Relaxed structures from a DFT study of the reaction Si2H6(g) → Si2H5* + H* (dissociative adsorption) at the two atoms of one dimer (bare Ge and bare Ge) on clean Si(001)-2×1, with its top three layers of Ge

They can include metastable forms and reference structures, such as a clean host or a free molecule. Learned potentials proposed many of the starting structures, and made any amorphous part.

A slab (Ge48H38Si66), relaxed in r2SCAN+rVV10 with the first 64 atoms held:
152
Lattice="15.3748 0 0 0 15.3748 0 0 0 27.5" pbc="T T F"
H 1.922 0.789 6
H 5.766 0.789 6
H 9.609 0.789 6
H 13.453 0.789 6
H 1.922 3.055 6
H 5.766 3.055 6
H 9.609 3.055 6
H 13.453 3.055 6
H 1.922 4.633 6
H 5.766 4.633 6
H 9.609 4.633 6
H 13.453 4.633 6
H 1.922 6.899 6
H 5.766 6.899 6
H 9.609 6.899 6
H 13.453 6.899 6
H 1.922 8.476 6
H 5.766 8.476 6
H 9.609 8.476 6
H 13.453 8.476 6
H 1.922 10.742 6
H 5.766 10.742 6
H 9.609 10.742 6
H 13.453 10.742 6
H 1.922 12.32 6
H 5.766 12.32 6
H 9.609 12.32 6
H 13.453 12.32 6
H 1.922 14.586 6
H 5.766 14.586 6
H 9.609 14.586 6
H 13.453 14.586 6
Si 1.922 1.922 6.968
Si 5.766 1.922 6.968
Si 9.609 1.922 6.968
Si 13.453 1.922 6.968
Si 1.922 5.766 6.968
Si 5.766 5.766 6.968
Si 9.609 5.766 6.968
Si 13.453 5.766 6.968
Si 1.922 9.609 6.968
Si 5.766 9.609 6.968
Si 9.609 9.609 6.968
Si 13.453 9.609 6.968
Si 1.922 13.453 6.968
Si 5.766 13.453 6.968
Si 9.609 13.453 6.968
Si 13.453 13.453 6.968
Si 0 1.922 8.327
Si 3.844 1.922 8.327
Si 7.687 1.922 8.327
Si 11.531 1.922 8.327
Si 0 5.766 8.327
Si 3.844 5.766 8.327
Si 7.687 5.766 8.327
Si 11.531 5.766 8.327
Si 0 9.609 8.327
Si 3.844 9.609 8.327
Si 7.687 9.609 8.327
Si 11.531 9.609 8.327
Si 0 13.453 8.327
Si 3.844 13.453 8.327
Si 7.687 13.453 8.327
Si 11.531 13.453 8.327
Si 3.86 0 9.682
Si 7.647 0 9.692
Si 11.546 0 9.682
Si 15.331 0 9.691
Si 3.887 3.842 9.688
Si 7.671 3.841 9.677
Si 11.571 3.843 9.691
Si 15.357 3.844 9.68
Si 3.862 7.688 9.678
Si 7.648 7.688 9.688
Si 11.548 7.688 9.68
Si 15.333 7.688 9.69
Si 3.886 11.531 9.689
Si 7.673 11.533 9.679
Si 11.571 11.53 9.692
Si 15.356 11.531 9.682
Si 1.911 0.002 10.966
Si 9.6 -0.001 10.97
Si 1.932 3.843 10.961
Si 9.614 3.842 10.965
Si 1.915 7.691 10.962
Si 9.6 7.687 10.964
Si 1.932 11.533 10.964
Si 9.616 11.527 10.969
Si 5.743 0 11.11
Si 13.428 0 11.112
Si 5.79 3.84 11.104
Si 13.474 3.845 11.11
Si 5.745 7.688 11.104
Si 13.431 7.689 11.109
Si 5.791 11.533 11.105
Si 13.474 11.529 11.113
Ge 1.92 1.925 12.34
Ge 9.611 1.923 12.344
Ge 1.932 5.767 12.329
Ge 9.615 5.762 12.332
Ge 1.926 9.611 12.338
Ge 9.62 9.607 12.34
Ge 9.61 13.45 12.343
Ge 1.923 13.454 12.339
Ge 5.767 1.921 12.547
Ge 13.451 1.924 12.549
Ge 5.778 5.762 12.534
Ge 13.453 5.768 12.546
Ge 5.78 9.611 12.538
Ge 5.769 13.453 12.545
Ge 13.451 13.452 12.549
Ge 13.451 9.607 12.554
Ge 3.798 5.617 13.939
Ge 11.457 5.63 13.931
Ge 0.073 5.904 13.934
Ge 7.753 5.914 13.944
Ge 7.756 9.457 13.948
Ge 11.459 9.745 13.95
Ge 3.797 9.76 13.942
Ge 0.058 1.784 13.956
Ge 7.748 1.781 13.956
Ge 3.783 2.063 13.952
Ge 11.472 2.064 13.962
Ge 0.065 9.474 13.953
Ge 3.786 13.317 13.952
Ge 11.471 13.314 13.96
Ge 0.06 13.592 13.953
Ge 7.749 13.587 13.958
Ge 2.862 0.002 14.775
Ge 10.549 0.001 14.781
Ge 0.98 3.846 14.777
Ge 8.661 3.849 14.767
Ge 2.902 7.688 14.751
Ge 0.986 11.534 14.775
Ge 8.667 11.522 14.772
Ge 10.592 7.683 14.872
Ge 0.503 0 15.641
Ge 3.344 3.848 15.64
Ge 11.019 3.864 15.63
Ge 0.551 7.681 15.609
Ge 3.347 11.533 15.639
Ge 11.025 11.523 15.639
Ge 8.188 15.373 15.643
Ge 8.17 7.683 15.653
H 14.041 5.142 16.717
H 11.299 7.447 16.675
H 13.219 8.881 16.899
Si 12.48 7.798 17.586
Si 13.686 5.831 17.983
H 14.918 6.181 18.735
H 12.84 4.939 18.814
H 11.834 8.326 18.814

A slab (Ge48H38Si66), relaxed in r2SCAN+rVV10 with the first 64 atoms held:
152
Lattice="15.3748 0 0 0 15.3748 0 0 0 27.5" pbc="T T F"
H 1.922 0.789 6
H 5.766 0.789 6
H 9.609 0.789 6
H 13.453 0.789 6
H 1.922 3.055 6
H 5.766 3.055 6
H 9.609 3.055 6
H 13.453 3.055 6
H 1.922 4.633 6
H 5.766 4.633 6
H 9.609 4.633 6
H 13.453 4.633 6
H 1.922 6.899 6
H 5.766 6.899 6
H 9.609 6.899 6
H 13.453 6.899 6
H 1.922 8.476 6
H 5.766 8.476 6
H 9.609 8.476 6
H 13.453 8.476 6
H 1.922 10.742 6
H 5.766 10.742 6
H 9.609 10.742 6
H 13.453 10.742 6
H 1.922 12.32 6
H 5.766 12.32 6
H 9.609 12.32 6
H 13.453 12.32 6
H 1.922 14.586 6
H 5.766 14.586 6
H 9.609 14.586 6
H 13.453 14.586 6
Si 1.922 1.922 6.968
Si 5.766 1.922 6.968
Si 9.609 1.922 6.968
Si 13.453 1.922 6.968
Si 1.922 5.766 6.968
Si 5.766 5.766 6.968
Si 9.609 5.766 6.968
Si 13.453 5.766 6.968
Si 1.922 9.609 6.968
Si 5.766 9.609 6.968
Si 9.609 9.609 6.968
Si 13.453 9.609 6.968
Si 1.922 13.453 6.968
Si 5.766 13.453 6.968
Si 9.609 13.453 6.968
Si 13.453 13.453 6.968
Si 0 1.922 8.327
Si 3.844 1.922 8.327
Si 7.687 1.922 8.327
Si 11.531 1.922 8.327
Si 0 5.766 8.327
Si 3.844 5.766 8.327
Si 7.687 5.766 8.327
Si 11.531 5.766 8.327
Si 0 9.609 8.327
Si 3.844 9.609 8.327
Si 7.687 9.609 8.327
Si 11.531 9.609 8.327
Si 0 13.453 8.327
Si 3.844 13.453 8.327
Si 7.687 13.453 8.327
Si 11.531 13.453 8.327
Si 3.859 -0.001 9.681
Si 7.647 0 9.691
Si 15.332 0 9.691
Si 3.886 3.844 9.689
Si 7.673 3.844 9.68
Si 11.573 3.844 9.689
Si 15.359 3.844 9.681
Si 3.861 7.687 9.681
Si 7.65 7.687 9.692
Si 11.551 7.689 9.678
Si 15.333 7.686 9.692
Si 3.885 11.531 9.689
Si 7.672 11.531 9.681
Si 11.572 11.531 9.691
Si 15.357 11.532 9.68
Si 11.548 15.373 9.679
Si 1.911 0 10.966
Si 9.603 0.001 10.966
Si 1.932 3.845 10.966
Si 9.621 3.848 10.964
Si 1.913 7.686 10.967
Si 9.608 7.688 10.965
Si 1.93 11.532 10.964
Si 9.618 11.532 10.968
Si 5.742 0 11.108
Si 13.428 -0.001 11.109
Si 5.788 3.844 11.107
Si 13.475 3.844 11.107
Si 5.744 7.685 11.108
Si 13.429 7.685 11.11
Si 5.788 11.532 11.107
Si 13.475 11.53 11.109
Ge 1.917 1.923 12.338
Ge 9.603 1.923 12.333
Ge 1.923 5.765 12.344
Ge 9.612 5.772 12.337
Ge 1.92 9.61 12.337
Ge 9.609 9.608 12.341
Ge 1.92 13.452 12.34
Ge 9.606 13.454 12.343
Ge 5.762 1.922 12.543
Ge 13.443 1.922 12.543
Ge 5.766 5.764 12.546
Ge 13.444 5.762 12.546
Ge 5.761 9.61 12.541
Ge 13.451 9.609 12.545
Ge 5.764 13.453 12.545
Ge 13.448 13.451 12.546
Ge 0.051 1.777 13.948
Ge 7.755 1.778 13.928
Ge 3.78 2.057 13.95
Ge 11.46 2.068 13.949
Ge 7.764 5.906 13.924
Ge 7.741 9.476 13.947
Ge 3.782 9.746 13.949
Ge 3.789 5.622 13.96
Ge 11.467 5.612 13.961
Ge 0.055 5.9 13.95
Ge 0.058 9.466 13.951
Ge 11.472 9.747 13.956
Ge 3.783 13.312 13.953
Ge 11.468 13.314 13.958
Ge 0.056 13.587 13.952
Ge 7.743 13.593 13.957
Ge 10.546 0.004 14.769
Ge 0.97 3.837 14.772
Ge 2.866 7.684 14.774
Ge 10.558 7.683 14.77
Ge 0.977 11.527 14.774
Ge 8.664 11.532 14.778
Ge 2.862 15.372 14.773
Ge 8.603 3.841 14.86
Ge 8.186 0.013 15.632
Ge 3.328 3.835 15.639
Ge 0.507 7.683 15.638
Ge 8.195 7.688 15.614
Ge 3.338 11.528 15.641
Ge 11.025 11.529 15.645
Ge 0.501 15.372 15.638
Ge 11.022 3.833 15.66
H 7.648 3.71 16.557
H 6.024 5.439 16.973
Si 7.009 4.572 17.657
H 9.882 5.928 17.899
H 6.313 3.566 18.498
Si 8.721 5.699 18.792
H 8.2 6.991 19.3
H 9.148 4.852 19.936

A slab (Ge48H38Si66), relaxed in r2SCAN+rVV10 with the first 64 atoms held:
152
Lattice="15.3748 0 0 0 15.3748 0 0 0 27.5" pbc="T T F"
H 1.922 0.789 6
H 5.766 0.789 6
H 9.609 0.789 6
H 13.453 0.789 6
H 1.922 3.055 6
H 5.766 3.055 6
H 9.609 3.055 6
H 13.453 3.055 6
H 1.922 4.633 6
H 5.766 4.633 6
H 9.609 4.633 6
H 13.453 4.633 6
H 1.922 6.899 6
H 5.766 6.899 6
H 9.609 6.899 6
H 13.453 6.899 6
H 1.922 8.476 6
H 5.766 8.476 6
H 9.609 8.476 6
H 13.453 8.476 6
H 1.922 10.742 6
H 5.766 10.742 6
H 9.609 10.742 6
H 13.453 10.742 6
H 1.922 12.32 6
H 5.766 12.32 6
H 9.609 12.32 6
H 13.453 12.32 6
H 1.922 14.586 6
H 5.766 14.586 6
H 9.609 14.586 6
H 13.453 14.586 6
Si 1.922 1.922 6.968
Si 5.766 1.922 6.968
Si 9.609 1.922 6.968
Si 13.453 1.922 6.968
Si 1.922 5.766 6.968
Si 5.766 5.766 6.968
Si 9.609 5.766 6.968
Si 13.453 5.766 6.968
Si 1.922 9.609 6.968
Si 5.766 9.609 6.968
Si 9.609 9.609 6.968
Si 13.453 9.609 6.968
Si 1.922 13.453 6.968
Si 5.766 13.453 6.968
Si 9.609 13.453 6.968
Si 13.453 13.453 6.968
Si 0 1.922 8.327
Si 3.844 1.922 8.327
Si 7.687 1.922 8.327
Si 11.531 1.922 8.327
Si 0 5.766 8.327
Si 3.844 5.766 8.327
Si 7.687 5.766 8.327
Si 11.531 5.766 8.327
Si 0 9.609 8.327
Si 3.844 9.609 8.327
Si 7.687 9.609 8.327
Si 11.531 9.609 8.327
Si 0 13.453 8.327
Si 3.844 13.453 8.327
Si 7.687 13.453 8.327
Si 11.531 13.453 8.327
Si 3.862 0 9.681
Si 7.646 0 9.69
Si 11.547 0 9.681
Si 15.334 -0.001 9.689
Si 3.887 3.844 9.692
Si 7.67 3.843 9.679
Si 11.57 3.844 9.692
Si 15.358 3.844 9.681
Si 3.861 7.687 9.681
Si 7.646 7.687 9.689
Si 11.546 7.686 9.681
Si 15.333 7.687 9.69
Si 3.887 11.531 9.69
Si 7.67 11.533 9.678
Si 11.571 11.531 9.69
Si 15.359 11.531 9.68
Si 1.913 -0.001 10.964
Si 1.932 3.845 10.966
Si 9.613 3.848 10.966
Si 1.912 7.686 10.965
Si 9.598 7.684 10.966
Si 1.932 11.531 10.965
Si 9.614 11.533 10.963
Si 9.6 15.372 10.967
Si 5.744 0 11.109
Si 5.791 3.846 11.111
Si 13.475 3.846 11.109
Si 5.745 7.687 11.108
Si 13.43 7.685 11.108
Si 5.79 11.533 11.108
Si 13.477 11.53 11.107
Si 13.431 15.372 11.106
Ge 1.924 1.921 12.338
Ge 9.609 1.923 12.335
Ge 1.924 5.766 12.342
Ge 9.615 5.762 12.344
Ge 1.926 9.609 12.338
Ge 9.613 9.612 12.327
Ge 1.924 13.453 12.339
Ge 9.612 13.451 12.345
Ge 5.769 1.922 12.546
Ge 13.459 1.919 12.539
Ge 5.778 5.768 12.549
Ge 13.453 5.766 12.55
Ge 5.775 9.611 12.542
Ge 13.456 9.607 12.543
Ge 5.77 13.454 12.547
Ge 13.454 13.451 12.544
Ge 11.476 2.048 13.938
Ge 11.461 5.623 13.941
Ge 0.063 9.47 13.949
Ge 7.759 9.466 13.944
Ge 3.791 9.753 13.948
Ge 11.459 9.753 13.92
Ge 0.062 1.782 13.95
Ge 7.751 1.784 13.952
Ge 3.786 2.063 13.951
Ge 3.791 5.629 13.951
Ge 0.059 5.907 13.957
Ge 7.757 5.919 13.964
Ge 3.787 13.317 13.952
Ge 11.477 13.306 13.959
Ge 0.06 13.592 13.951
Ge 7.751 13.591 13.96
Ge 2.865 0.003 14.773
Ge 0.98 3.844 14.771
Ge 8.666 3.846 14.772
Ge 2.874 7.692 14.772
Ge 0.982 11.531 14.772
Ge 8.675 11.527 14.771
Ge 10.555 15.368 14.774
Ge 10.611 7.695 14.863
Ge 0.505 0 15.639
Ge 8.196 0.003 15.641
Ge 3.339 3.846 15.637
Ge 11.033 3.826 15.618
Ge 0.514 7.692 15.637
Ge 3.342 11.533 15.638
Ge 11.038 11.51 15.633
Ge 8.191 7.705 15.654
H 11.539 7.937 16.566
H 13.09 6.154 17.025
H 9.261 5.523 17.72
Si 12.085 7.026 17.675
H 12.751 7.989 18.587
Si 10.291 5.926 18.705
H 10.813 4.734 19.418
H 9.689 6.865 19.685
